Relaxed surfaces of InCd3Cr8S12Se3As (Pm)

Miller indices refer to the conventional cell with roughly a = 7.4 Å, b = 7.4 Å, c = 10.4 Å, beta = 90.1°. A slab's termination, or an adsorbate's site, needn't be the most stable one. Unless it was free, the lattice is the bulk crystal's, which may come from another functional.

A (001) slab (2 As, 6 Cd, 16 Cr, 2 In, 24 S and 6 Se atoms, net moment 48 μB), relaxed in r2SCAN with the first 26 atoms held:
56
Lattice="7.371 0 0 0 14.7312 0 0 0 24.7848" pbc="T T F"
S 1.592 0.009 11.02
S 5.779 0.009 11.02
S 1.592 7.374 11.02
S 5.779 7.374 11.02
Cr 0 1.843 11.246
Cr 0 5.532 11.19
Cr 0 9.209 11.246
Cr 0 12.898 11.19
S 1.589 3.686 11.412
S 5.782 3.686 11.412
S 1.589 11.052 11.412
S 5.782 11.052 11.412
Cd 3.686 0.128 12.381
Cd 3.686 7.494 12.381
S 0 2.064 13.715
As 0 5.312 13.677
S 0 9.43 13.715
As 0 12.678 13.677
Cr 1.857 3.662 13.83
Cr 5.514 3.662 13.83
Cr 1.857 11.028 13.83
Cr 5.514 11.028 13.83
Se 3.686 5.377 13.913
Se 3.686 12.743 13.913
S 3.686 2.04 13.97
S 3.686 9.405 13.97
Cd 0 11.171 8.182
Se 3.686 1.708 8.267
Se 3.686 8.918 8.303
S 0 13.463 8.37
S 3.686 5.731 8.488
S 3.686 13.241 8.495
Se 0 8.795 8.56
Se 0 1.817 8.725
Cr 1.906 0.103 8.752
Cr 5.465 0.103 8.752
S 0 5.671 8.774
Cr 1.906 7.187 8.761
Cr 5.465 7.187 8.761
Cd 3.686 11.085 9.828
Cd 3.686 3.691 9.922
In 0 7.448 15.238
In 0 14.714 15.248
Cr 3.686 1.695 16.237
Cr 3.686 9.319 16.244
Cd 0 4.385 16.336
Cr 3.686 5.674 16.29
S 2.085 11.067 16.261
S 5.286 11.067 16.261
Cr 3.686 12.83 16.295
S 2.249 3.715 16.421
S 5.122 3.715 16.421
S 2.123 0.005 16.623
S 5.248 0.005 16.623
S 2.109 7.43 16.624
S 5.262 7.43 16.624

A (001) slab (1 As, 3 Cd, 8 Cr, 1 In, 12 S and 3 Se atoms, net moment 24 μB), relaxed in r2SCAN with the first 13 atoms held:
28
Lattice="7.3656 0 0 0 7.371 0 0 0 23.4695" pbc="T T F"
As 2.053 0 10.825
S 5.302 0 10.863
Cr 3.703 1.857 10.978
Cr 3.703 5.514 10.978
Se 1.988 3.686 11.061
S 5.326 3.686 11.118
In 7.357 0 12.281
S 3.64 2.104 13.388
S 3.64 5.267 13.388
Cr 5.463 3.686 13.524
Cr 1.811 3.686 13.576
S 7.308 2.067 13.731
S 7.308 5.304 13.731
S 0.122 1.578 8.056
S 0.122 5.793 8.056
Cd 2.486 3.686 8.158
Cr 1.889 0 8.43
Cr 5.723 0 8.507
S 3.74 1.568 8.454
S 3.74 5.804 8.454
Cd 7.119 3.686 9.444
Cd 3.655 0 15.009
Cr 0.043 1.848 16
S 1.608 3.686 15.952
Cr 0.043 5.523 16
Se 5.646 3.686 16.065
S 1.505 0 16.275
Se 5.78 0 16.495

A (110) slab (2 As, 6 Cd, 16 Cr, 2 In, 24 S and 6 Se atoms, net moment 48 μB), relaxed in r2SCAN with the first 26 atoms held:
56
Lattice="10.4049 0 0 -0.024 10.4204 0 0 0 24.811" pbc="T T F"
S 6.282 4.088 11.013
S 3.977 6.348 11.021
S 1.086 9.294 10.993
S 9.239 1.179 11.062
Cr 1.24 1.281 11.165
Cr 3.877 3.936 11.202
Cr 6.446 6.517 11.19
Cr 9.08 9.159 11.207
Se 3.768 1.415 11.298
S 1.441 3.731 11.326
As 8.933 6.678 11.352
S 6.663 8.946 11.374
Cd 7.644 2.526 12.411
Cd 2.441 7.726 12.4
S 1.441 1.441 13.614
S 3.716 3.744 13.63
S 6.663 6.699 13.62
S 8.96 8.974 13.65
Cr 3.877 1.317 13.82
Cr 1.279 3.906 13.792
Cr 9.08 6.531 13.832
Cr 6.491 9.125 13.8
Se 9.169 4.026 13.912
Se 3.971 9.223 13.898
S 6.282 1.127 13.972
S 1.086 6.318 13.967
Cd 3.525 1.477 8.24
S 3.624 9.101 8.314
S 6.674 1.621 8.356
S 8.932 3.754 8.426
S 1.504 6.751 8.404
Se 4.044 4.041 8.542
Se 9.103 9.256 8.64
S 1.069 1.107 8.704
Cr 3.889 6.637 8.74
Cr 1.206 9.109 8.731
Cr 9.028 1.367 8.766
Cr 6.558 4.017 8.752
S 6.28 6.407 8.751
Cd 5.452 10.27 9.722
In 0 5.261 9.776
In 0.027 0.105 15.172
Cd 5.246 5.168 15.264
S 3.931 1.131 16.221
Cr 6.351 1.285 16.236
S 1.086 4.063 16.214
Cr 1.242 6.456 16.23
S 6.21 9.277 16.247
Cr 9.097 3.885 16.337
Cr 3.78 9.14 16.285
S 9.236 6.423 16.4
S 1.413 8.882 16.477
S 6.742 3.591 16.573
Se 3.67 6.668 16.739
As 8.824 1.206 16.879
Cd 8.606 8.83 17.037

A (100) slab (2 As, 6 Cd, 16 Cr, 2 In, 24 S and 6 Se atoms, net moment 48 μB), relaxed in r2SCAN with the first 27 atoms held:
56
Lattice="7.371 0 0 0 10.4049 0 0 0 27.5384" pbc="T T F"
Cd 0 2.441 10.858
Cd 3.686 5.293 10.87
S 2.104 1.086 10.971
S 5.267 1.086 10.971
S 1.589 6.663 10.994
S 5.782 6.663 10.994
Cr 1.857 9.08 11.026
Cr 5.514 9.08 11.026
S 0 8.96 12.624
S 3.686 9.215 12.649
Cr 3.686 1.216 12.794
Cr 0 6.491 12.837
Se 3.686 3.744 12.983
Se 0 3.971 12.976
S 2.067 1.417 14.64
S 5.304 1.417 14.64
Cd 3.686 7.62 14.556
Cr 1.834 3.853 14.697
Cr 5.537 3.853 14.697
S 1.592 6.258 14.671
S 5.779 6.258 14.671
In 0 10.372 14.684
S 3.686 3.692 16.279
S 0 3.953 16.273
Cr 3.686 1.255 16.508
Cr 0 6.422 16.513
Se 3.686 9.145 16.677
S 2.086 1.547 7.212
S 5.286 1.547 7.212
S 1.555 6.156 7.225
S 5.816 6.156 7.225
Cr 1.844 3.878 7.583
Cr 5.527 3.878 7.583
In 0 0.491 7.836
Cd 3.686 7.129 7.757
S 3.686 3.696 8.949
S 0 3.997 8.944
Cr 3.686 1.287 9.094
Cr 0 6.433 9.08
As 0 8.912 9.35
Se 3.686 9.187 9.283
As 0 8.912 16.759
S 1.988 1.091 18.232
S 5.383 1.091 18.232
S 1.699 6.608 18.271
S 5.672 6.608 18.271
Cr 1.854 9.059 18.445
Cr 5.517 9.059 18.445
Cd 0 2.814 18.587
Cd 3.686 4.883 18.6
Cr 3.686 1.112 19.745
Cr 0 6.548 19.799
S 0 8.875 20.006
S 3.686 9.261 20.086
Se 3.686 3.287 20.634
Se 0 4.335 20.64

A (010) slab (2 As, 6 Cd, 16 Cr, 2 In, 24 S and 6 Se atoms, net moment 48 μB), relaxed in r2SCAN with the first 28 atoms held:
56
Lattice="7.3656 0 0 0.034 10.4048 0 0 0 27.5403" pbc="T T F"
As 2.087 1.441 10.876
S 5.335 1.403 10.876
Cr 1.867 3.928 10.876
Cr 5.557 3.872 10.876
S 1.635 6.399 10.876
Se 5.703 6.391 10.876
Cd 3.591 7.928 10.876
In 0.059 10.39 10.876
S 3.713 3.706 12.464
S 0.025 4.098 12.468
Cr 3.737 1.288 12.733
Cr 0.06 6.503 12.71
S 7.376 8.94 12.942
S 3.708 9.283 12.979
S 5.36 1.148 14.561
Se 2.022 1.205 14.561
Cd 7.271 2.737 14.561
Cd 3.593 5.076 14.561
Se 5.711 6.618 14.561
S 1.642 6.66 14.561
Cr 1.879 9.095 14.561
Cr 5.531 9.147 14.561
S 3.708 9.283 16.143
S 7.376 8.94 16.18
Cr 3.737 1.288 16.389
Cr 0.06 6.503 16.413
S 3.713 3.706 16.658
S 0.025 4.098 16.654
Se 2.2 1.073 6.91
Se 5.888 6.74 6.935
S 5.395 1.037 7.139
S 1.698 6.78 7.222
Cr 1.909 9.089 7.499
Cr 5.592 9.152 7.463
Cd 0.095 2.154 7.75
Cd 3.781 5.683 7.809
S 3.759 9.325 8.828
Cr 3.759 1.298 8.926
S 7.391 8.9 8.866
Cr 0.078 6.493 8.964
S 3.718 3.711 9.28
S 0.028 4.089 9.271
As 1.849 1.414 18.039
S 5.357 1.42 18.205
S 1.763 6.405 18.168
Se 5.597 6.426 18.194
Cr 1.888 3.928 18.305
Cr 5.562 3.895 18.282
In 7.321 10.122 18.465
Cd 3.591 8.285 18.569
Cr 3.565 1.439 19.638
Cr 0.088 6.476 19.719
S 3.749 3.713 19.9
S 0.038 4.134 19.866
S 7.378 8.647 20.363
S 3.575 9.854 20.499
